Relaxed structures from a DFT study of one Cu atom on free-standing monolayer 1T-TiS2 with one S vacancy in the upper face

They can include metastable forms and reference structures, such as a clean host or a free molecule. Learned potentials proposed many of the starting structures, and made any amorphous part.

A slab (CuS31Ti16, net moment 1 μB), relaxed in r2SCAN+rVV10:
48
Lattice="13.645 0 0 -6.8225 11.8169 0 0 0 17" pbc="T T F"
S 3.546 2.057 6.695
S 10.096 2.057 6.692
S 6.82 1.993 6.793
S -1.709 4.943 6.842
S 1.708 4.942 6.843
S 5.133 4.94 6.843
S 8.506 4.939 6.839
S 6.821 7.739 6.819
S -0.001 7.867 6.845
S -1.685 10.822 6.813
S 1.682 10.823 6.809
S -0.001 1.918 6.861
S -3.419 7.858 6.874
S 3.418 7.858 6.872
S -5.185 10.847 6.909
S 5.185 10.848 6.909
Ti 1.99 1.153 7.997
Ti 11.652 1.155 7.994
Ti 6.823 9.557 8.095
Ti -0.007 3.891 8.228
Ti 6.822 3.901 8.244
Ti -3.354 9.89 8.181
Ti 3.348 9.893 8.173
Ti 5.203 0.995 8.255
Ti 8.438 0.996 8.251
Ti 3.448 4.024 8.263
Ti 10.19 4.026 8.259
Ti 5.032 6.818 8.312
Ti 8.607 6.813 8.315
Ti -1.681 6.878 8.26
Ti 1.668 6.879 8.255
Ti -0.004 9.818 8.273
S 3.372 0.054 9.575
S 10.268 0.053 9.571
S 1.71 2.875 9.592
S 11.932 2.874 9.593
S 1.709 8.884 9.65
S 5.117 2.936 9.655
S 8.524 2.936 9.654
S -3.364 5.912 9.732
S -0.001 5.881 9.667
S 3.362 5.912 9.73
S -1.713 8.884 9.654
S -5.088 8.987 9.707
S 5.084 8.987 9.703
S -0.002 11.797 9.68
S 6.821 5.759 9.772
Cu 6.819 7.831 10.308

A slab (CuS31Ti16, net moment 1 μB), relaxed in r2SCAN+rVV10:
48
Lattice="13.645 0 0 -6.8225 11.8169 0 0 0 17" pbc="T T F"
Cu 6.82 9.858 6.54
S 3.556 2.051 7.437
S 10.086 2.051 7.435
S -1.719 4.947 7.546
S 1.716 4.946 7.547
S 6.821 7.774 7.508
S -0.001 1.91 7.581
S 6.82 1.994 7.563
S 5.137 4.932 7.562
S 8.503 4.932 7.56
S -3.415 7.889 7.597
S -0.002 7.883 7.57
S 3.413 7.888 7.596
S -1.697 10.821 7.596
S 1.692 10.821 7.595
S -5.16 10.831 7.671
S 5.156 10.832 7.67
Ti 1.986 1.177 8.739
Ti 11.654 1.179 8.738
Ti -0.004 3.912 8.928
Ti 5.209 0.994 9.011
Ti 8.431 0.994 9.008
Ti 6.821 3.949 9.033
Ti 3.462 4.035 8.982
Ti 10.177 4.037 8.981
Ti 5.04 6.821 9.033
Ti 8.6 6.819 9.034
Ti -1.682 6.876 8.964
Ti 1.674 6.877 8.96
Ti 6.822 9.48 9.045
Ti -3.359 9.83 9.033
Ti -0.001 9.85 8.992
Ti 3.356 9.831 9.03
S 3.33 0.052 10.324
S 10.31 0.052 10.322
S 1.702 2.9 10.309
S 11.939 2.901 10.309
S 5.113 2.965 10.406
S 8.528 2.965 10.405
S -3.358 5.909 10.44
S -0.001 5.879 10.37
S 3.355 5.908 10.439
S 6.82 5.909 10.407
S -1.697 8.853 10.411
S 1.693 8.852 10.41
S -0.001 11.791 10.447
S -5.106 8.862 10.46
S 5.102 8.861 10.458

A slab (CuS31Ti16, net moment 1 μB), relaxed in r2SCAN+rVV10:
48
Lattice="13.645 0 0 -6.8225 11.8169 0 0 0 17" pbc="T T F"
S 3.539 2.045 6.988
S 10.067 2.065 6.986
S 6.82 7.689 6.987
S -0.012 1.944 7.14
S 6.812 1.983 7.088
S -1.7 4.945 7.089
S 5.121 4.913 7.092
S 8.498 4.908 7.053
S 1.722 4.955 7.109
S -3.391 7.875 7.091
S 0.008 7.883 7.121
S 3.415 7.886 7.139
S -5.147 10.837 7.144
S -1.672 10.831 7.111
S 1.71 10.832 7.138
S 5.238 10.903 7.426
Ti 1.978 1.142 8.28
Ti 11.653 1.27 8.322
Ti 6.927 9.46 8.326
Ti 8.436 1.038 8.55
Ti -0.006 3.922 8.495
Ti 6.817 3.936 8.548
Ti 10.176 4.063 8.504
Ti 1.661 6.843 8.538
Ti 8.606 6.785 8.506
Ti -1.693 6.904 8.484
Ti -0.067 9.844 8.545
Ti 3.25 9.759 8.49
Ti -3.428 9.858 8.501
Ti 5.21 0.994 8.55
Ti 3.459 4.016 8.55
Ti 5.115 6.791 8.552
Cu 5.227 10.899 9.845
S 3.341 0.044 9.865
S 1.706 2.878 9.861
S -1.71 2.972 9.896
S 5.12 2.959 9.949
S 8.515 2.997 9.938
S -0.003 5.902 9.935
S 6.849 5.879 9.938
S -5.105 8.853 9.899
S -1.717 8.866 9.938
S 10.207 0.177 10.014
S -3.371 5.934 9.96
S 3.385 5.909 9.968
S 5.254 8.756 10.014
S 1.715 8.869 9.969
S -0.017 11.794 9.97

A slab (CuS31Ti16), relaxed in r2SCAN+rVV10:
48
Lattice="13.645 0 0 -6.8225 11.8169 0 0 0 17" pbc="T T F"
S 0.004 1.978 7.007
S 10.134 2.027 7.044
S -5.106 10.824 7.016
S 5.112 10.823 7.01
S 3.51 2.02 7.056
S -1.733 4.931 7.109
S 1.737 4.928 7.113
S 3.425 7.849 7.114
S 6.828 7.769 7.059
S -3.418 7.851 7.118
S 0.001 7.878 7.102
S -1.686 10.851 7.118
S 1.686 10.852 7.11
S 6.823 1.985 7.178
S 5.132 4.915 7.183
S 8.514 4.916 7.179
Ti 1.807 1.045 8.272
Ti 11.831 1.047 8.252
Ti 6.824 9.728 8.279
Ti -0.005 3.954 8.458
Ti -1.702 6.903 8.52
Ti 1.682 6.909 8.508
Ti -3.404 9.843 8.478
Ti -0.004 9.839 8.521
Ti 3.398 9.848 8.459
Ti 5.137 0.971 8.58
Ti 8.504 0.974 8.57
Ti 6.83 3.933 8.632
Ti 3.415 3.966 8.579
Ti 10.234 3.963 8.57
Ti 5.094 6.878 8.58
Ti 8.549 6.877 8.582
S 3.293 0.013 9.869
S 10.344 0.013 9.857
Cu 13.624 0.021 9.904
S 1.65 2.856 9.859
S 11.984 2.852 9.856
S -0.004 5.888 9.912
S -1.731 8.877 9.923
S 1.721 8.877 9.913
S 5.173 8.959 9.862
S 8.459 8.958 9.872
S 5.086 2.943 9.991
S 8.546 2.943 9.993
S -3.401 5.919 9.975
S 3.39 5.921 9.968
S 6.817 5.94 9.992
S -0.005 11.803 9.974

A slab (CuS31Ti16, net moment 1 μB), relaxed in r2SCAN+rVV10:
48
Lattice="13.645 0 0 -6.8225 11.8169 0 0 0 17" pbc="T T F"
Cu -0.001 0 6.844
S 3.585 2.072 7.111
S 10.055 2.073 7.109
S 6.821 7.674 7.11
S -0.002 2.106 7.155
S -5 10.764 7.157
S 4.997 10.765 7.155
S 6.819 1.994 7.262
S 5.133 4.914 7.265
S 8.505 4.913 7.262
S -1.71 4.965 7.297
S 1.707 4.962 7.298
S -3.38 7.857 7.3
S -0.002 7.879 7.324
S 3.378 7.857 7.297
S -1.672 10.815 7.3
S 1.667 10.816 7.297
Ti 2.008 1.159 8.356
Ti 11.632 1.163 8.355
Ti 6.823 9.497 8.355
Ti 5.214 0.986 8.708
Ti 8.426 0.986 8.705
Ti 6.822 3.939 8.746
Ti -0.004 3.996 8.738
Ti 3.456 4.025 8.708
Ti 10.182 4.026 8.706
Ti 5.065 6.811 8.707
Ti 8.576 6.808 8.708
Ti -1.713 6.89 8.702
Ti 1.705 6.894 8.695
Ti -3.362 9.819 8.743
Ti 3.361 9.824 8.737
Ti -0.001 9.855 8.702
S 3.312 0.059 9.989
S 10.328 0.059 9.987
S 1.705 2.844 9.986
S 11.936 2.844 9.987
S 5.212 8.918 9.985
S 8.427 8.919 9.989
S 5.113 2.955 10.115
S 8.526 2.955 10.115
S -0.001 5.887 10.137
S 6.819 5.911 10.114
S -1.727 8.875 10.141
S 1.724 8.875 10.137
S -3.394 5.92 10.156
S 3.392 5.92 10.153
S -0.002 11.796 10.156

A slab (S31Ti16), relaxed in r2SCAN+rVV10:
47
Lattice="13.645 0 0 -6.8225 11.8169 0 0 0 17" pbc="T T F"
S 3.551 2.042 7.006
S 10.095 2.041 7.001
S 6.822 7.706 7.005
S 6.82 1.988 7.135
S -1.71 4.925 7.127
S 1.724 4.916 7.136
S 8.503 4.902 7.135
S -3.393 7.848 7.132
S 0.003 7.867 7.124
S 3.419 7.851 7.135
S -5.142 10.837 7.127
S -1.679 10.818 7.132
S 1.694 10.822 7.125
S 0.002 1.891 7.165
S 5.124 4.91 7.154
S 5.177 10.855 7.16
Ti 1.984 1.105 8.273
Ti 11.659 1.138 8.296
Ti 6.85 9.531 8.272
Ti -0.012 3.912 8.502
Ti -1.693 6.884 8.549
Ti 1.678 6.902 8.51
Ti -3.405 9.835 8.519
Ti 0.008 9.827 8.549
Ti 3.424 9.861 8.498
Ti 5.211 0.958 8.566
Ti 8.442 0.971 8.559
Ti 6.83 3.925 8.623
Ti 3.439 3.994 8.584
Ti 10.194 4.007 8.56
Ti 5.076 6.828 8.583
Ti 8.59 6.811 8.566
S 3.342 0.025 9.878
S 10.299 0.024 9.881
S 1.72 2.855 9.865
S 11.942 2.871 9.882
S 0.013 5.874 9.938
S -1.718 8.861 9.948
S 1.735 8.855 9.936
S 5.202 8.886 9.864
S 8.464 8.896 9.877
S 5.114 2.937 9.977
S 8.533 2.942 9.98
S -3.38 5.912 9.999
S 3.402 5.905 9.986
S 6.828 5.907 9.977
S 0.005 11.774 9.998
